Crystal record: AgGa2BiTe2 (I-4m2)

This crystal was derived from AgIn2AsTe2 (I-4m2; itself a constructed crystal) by replacing In by Ga, then replacing As by Bi.

Method
Our DFT code relaxed the cell in r2SCAN, with our DFT code's soft PAW datasets, plane waves to 500 eV, Gaussian smearing of 0.02 eV. That geometry also served for rMGGAC (VASP). A copy was also relaxed with PBEsol (our DFT code) and the machine-learned potential SevenNet-0.

Computing times, on virtual CPUs of a shared AMD EPYC server
Method | k-points | One run
r2SCAN (our DFT code) | 6×6×6 | 61 s on 1 CPU
r2SCAN (VASP) | 6×6×6 | not given
PBEsol (our DFT code) | 6×6×6 | 43 s on 1 CPU
rMGGAC (VASP) | 6×6×6 | not given
MS2 (GPAW) | 6×6×6 | not given
HSE06 (VASP) | 4×4×4 | not given
PBE0+SOC (our DFT code) | 4×4×4 | 3 min on 12 CPUs
SevenNet-0 | n/a | under 1 s on 1 CPU
One run is the wall time to compute the 6-atom cell from scratch, at fixed geometry with those k-points, plus any analysis of its bands, orbitals and charges, which differs between methods. Semilocal runs correct the energies, forces and stresses of PBE0+SOC (our DFT code) for a coarse k-mesh, and a single run's time leaves them out.

Spin-orbit coupling is left out of the properties listed below, though the crystal holds Bi and Te. rMGGAC is the meta-GGA MGGAC with a revised correlation, which also depends on the kinetic energy density.

Structure
The crystal is tetragonal (I-4m2). Its primitive cell in extended XYZ format, in Å:
6
Lattice="0 -4.4147 0 -4.4147 0 0 2.2073 -2.2073 -9.6356" pbc="T T T"
Bi 0 -2.207 -4.818
Ag 0 0 0
Ga -2.207 -2.207 -3.228
Ga 0 -4.415 -6.408
Te -2.207 -4.415 -7.954
Te -2.207 -4.415 -1.682

Ag has 4 Te at 2.77 Å.

Stability
At 0 K, r2SCAN finds no imaginary vibration at the zone centre.

Properties
Property | Method and value
Band gap (eV) | r2SCAN gives 0.00, PBEsol gives 0.00, rMGGAC gives 0.52
Formation energy (eV/atom) | r2SCAN gives −0.204, PBEsol gives −0.103, SevenNet-0 gives −0.191
Volume per atom (Å³) | r2SCAN gives 31.30, PBEsol gives 30.62, SevenNet-0 gives 32.73
Bulk modulus (GPa) | PBEsol gives 45, SevenNet-0 gives 36
Harmonic-mean electron mass (m_e) | rMGGAC gives 0.080
Harmonic-mean hole mass (m_e) | rMGGAC gives 0.16
Shear modulus (GPa) | PBEsol gives 17, SevenNet-0 gives 11
Debye temperature from elasticity (K) | PBEsol gives 174, SevenNet-0 gives 140

It has no band gap in r2SCAN.